Relaxed surfaces of TiTaMo (I4mm)

Miller indices refer to the conventional cell with roughly a = 3.2 Å, c = 9.7 Å. A slab's termination, or an adsorbate's site, needn't be the most stable one. Unless it was free, the lattice is the bulk crystal's, which may come from another functional.

A (001) slab (2 Mo, 2 Ta and 2 Ti atoms), relaxed in r2SCAN with the first 3 atoms held:
6
Lattice="3.226 0 0 0 3.226 0 0 0 22.7255" pbc="T T F"
Ta 0 0 6.28
Mo 1.613 1.613 7.617
Ti 0 0 9.204
Ta 1.613 1.613 10.963
Mo 0 0 12.524
Ti 1.613 1.613 13.912

A (001) slab with H2O added as an adsorbate (2 H, 8 Mo, 1 O, 8 Ta and 8 Ti atoms), relaxed in r2SCAN with the first 12 atoms held:
27
Lattice="6.4519 0 0 0 6.4519 0 0 0 22.7255" pbc="T T F"
Ta 0 0 6.28
Ta 3.226 0 6.28
Ta 0 3.226 6.28
Ta 3.226 3.226 6.28
Mo 1.613 1.613 7.617
Mo 4.839 1.613 7.617
Mo 1.613 4.839 7.617
Mo 4.839 4.839 7.617
Ti 0 0 9.204
Ti 3.226 0 9.204
Ti 0 3.226 9.204
Ti 3.226 3.226 9.204
Ta 1.613 1.606 10.978
Ta 4.839 1.61 10.97
Ta 1.613 4.839 10.97
Ta 4.839 4.842 10.955
Mo 0.003 3.213 12.521
Mo 3.224 3.213 12.521
Mo 0.004 6.447 12.543
Mo 3.222 6.447 12.542
Ti 4.839 1.606 13.903
Ti 1.614 4.797 13.897
Ti 4.84 4.829 13.9
Ti 1.614 1.608 14.006
H 0.826 0.577 16.159
H 2.372 0.589 16.193
O 1.596 1.18 16.164

A (001) slab with H2O added as an adsorbate (2 H, 8 Mo, 1 O, 8 Ta and 8 Ti atoms), relaxed in r2SCAN with the first 12 atoms held:
27
Lattice="6.4519 0 0 0 6.4519 0 0 0 22.7255" pbc="T T F"
Ti 1.613 1.613 6.262
Ti 4.839 1.613 6.262
Ti 1.613 4.839 6.262
Ti 4.839 4.839 6.262
Mo 0 0 7.65
Mo 3.226 0 7.65
Mo 0 3.226 7.65
Mo 3.226 3.226 7.65
Ta 1.613 1.613 9.204
Ta 4.839 1.613 9.204
Ta 1.613 4.839 9.204
Ta 4.839 4.839 9.204
Ti 0 3.225 10.972
Ti 3.226 3.233 10.953
Ti 0 6.442 10.965
Ti 3.226 6.449 10.972
Mo 1.609 1.591 12.561
Mo 4.843 1.591 12.561
Mo 1.604 4.833 12.583
Mo 4.848 4.833 12.583
Ta 0 3.161 13.884
Ta 3.226 3.197 13.881
Ta 3.226 6.427 13.891
Ta 0 6.421 13.976
O 0 5.985 16.227
H 0.776 5.411 16.359
H 5.676 5.411 16.359

A (001) slab with NH3 added as an adsorbate (3 H, 8 Mo, 1 N, 8 Ta and 8 Ti atoms), relaxed in r2SCAN with the first 12 atoms held:
28
Lattice="6.4519 0 0 0 6.4519 0 0 0 22.7255" pbc="T T F"
Ti 1.613 1.613 6.262
Ti 4.839 1.613 6.262
Ti 1.613 4.839 6.262
Ti 4.839 4.839 6.262
Mo 0 0 7.65
Mo 3.226 0 7.65
Mo 0 3.226 7.65
Mo 3.226 3.226 7.65
Ta 1.613 1.613 9.204
Ta 4.839 1.613 9.204
Ta 1.613 4.839 9.204
Ta 4.839 4.839 9.204
Ti 3.227 0.001 10.975
Ti 3.226 3.225 10.951
Ti 6.451 3.224 10.975
Ti 0.001 6.45 10.964
Mo 1.607 1.599 12.572
Mo 4.849 1.599 12.571
Mo 1.607 4.841 12.575
Mo 4.85 4.841 12.574
Ta 0.002 3.208 13.887
Ta 3.229 3.215 13.877
Ta 3.233 6.441 13.887
Ta 0.008 6.434 13.989
N 0.043 6.389 16.316
H 0.744 5.72 16.628
H 0.28 0.849 16.698
H 5.593 6.104 16.689

A (001) slab with NH3 added as an adsorbate (3 H, 8 Mo, 1 N, 8 Ta and 8 Ti atoms), relaxed in r2SCAN with the first 12 atoms held:
28
Lattice="6.4519 0 0 0 6.4519 0 0 0 22.7255" pbc="T T F"
Ta 0 0 6.28
Ta 3.226 0 6.28
Ta 0 3.226 6.28
Ta 3.226 3.226 6.28
Mo 1.613 1.613 7.617
Mo 4.839 1.613 7.617
Mo 1.613 4.839 7.617
Mo 4.839 4.839 7.617
Ti 0 0 9.204
Ti 3.226 0 9.204
Ti 0 3.226 9.204
Ti 3.226 3.226 9.204
Ta 1.612 1.61 10.981
Ta 4.838 1.612 10.97
Ta 1.612 4.837 10.97
Ta 4.839 4.838 10.953
Mo 0.002 3.215 12.529
Mo 3.22 3.215 12.529
Mo 0.002 6.449 12.53
Mo 3.219 6.449 12.53
Ti 4.834 1.603 13.898
Ti 1.61 4.825 13.898
Ti 4.836 4.83 13.897
Ti 1.609 1.601 14.023
N 1.58 1.522 16.275
H 0.796 0.94 16.559
H 2.434 1.094 16.618
H 1.475 2.438 16.698
